Relaxed structures: Fm-3m Pb(100) on I-42d SiO2(001)

2 cells of Pb(100) on 1 of SiO2(001), with [010] along [100]; the film is strained by −1.6% and −1.6% in the plane and +2.9% along its normal. The learned potential PET-MAD placed the film on the substrate, for up to three pairs of terminations. DFT then relaxed up to 6 Å on each side of the interface, with the rest of the substrate held and the rest of the film rigid, and the same atoms of each slab alone.

The interface (O20Pb10Si10), relaxed in r2SCAN+rVV10:
40
Lattice="4.8856 0 0 0 4.8856 0 0 0 43.2" pbc="T T F"
O 2.179 3.161 6.854
Si 2.685 4.274 7.741
O 4.204 4.529 8.156
O 1.787 0.417 8.601
Si 0.332 0.199 9.28
O 4.628 1.563 9.895
O 0.553 3.999 10.455
Si 0.057 2.606 11.089
O 1.199 1.95 12.019
O 3.629 2.931 11.956
Si 2.443 2.443 12.922
O 2.97 1.221 13.834
O 1.916 3.664 13.834
Si 2.443 0 14.746
O 1.221 0.527 15.659
O 3.664 4.359 15.659
Si 0 0 16.571
O 4.359 1.221 17.483
O 0.527 3.664 17.483
Si 0 2.443 18.395
O 1.225 1.924 19.308
O 3.668 2.973 19.31
Si 2.428 2.495 20.222
O 1.891 3.757 21.067
O 2.921 1.313 21.205
Si 2.292 0.088 22.045
O 0.953 0.594 22.802
O 3.395 4.468 23.117
Si 4.801 4.806 23.869
O 0.54 3.467 24.505
Pb 4.442 1.763 25.924
Pb 2.06 4.037 26.287
Pb 2.069 1.682 28.688
Pb 4.58 4.258 28.703
Pb 4.496 1.671 31.219
Pb 2.053 4.114 31.219
Pb 2.054 1.671 33.855
Pb 4.497 4.114 33.855
Pb 4.499 1.668 36.295
Pb 2.056 4.111 36.295

The strained slab of Fm-3m Pb(100) alone (Pb10), relaxed in r2SCAN+rVV10:
10
Lattice="4.8856 0 0 0 4.8856 0 0 0 24" pbc="T T F"
Pb 4.468 1.801 6.945
Pb 2.025 4.244 6.945
Pb 2.018 1.817 9.306
Pb 4.461 4.259 9.306
Pb 4.467 1.803 11.993
Pb 2.024 4.245 11.993
Pb 2.025 1.802 14.63
Pb 4.467 4.245 14.63
Pb 4.469 1.799 17.07
Pb 2.026 4.242 17.07
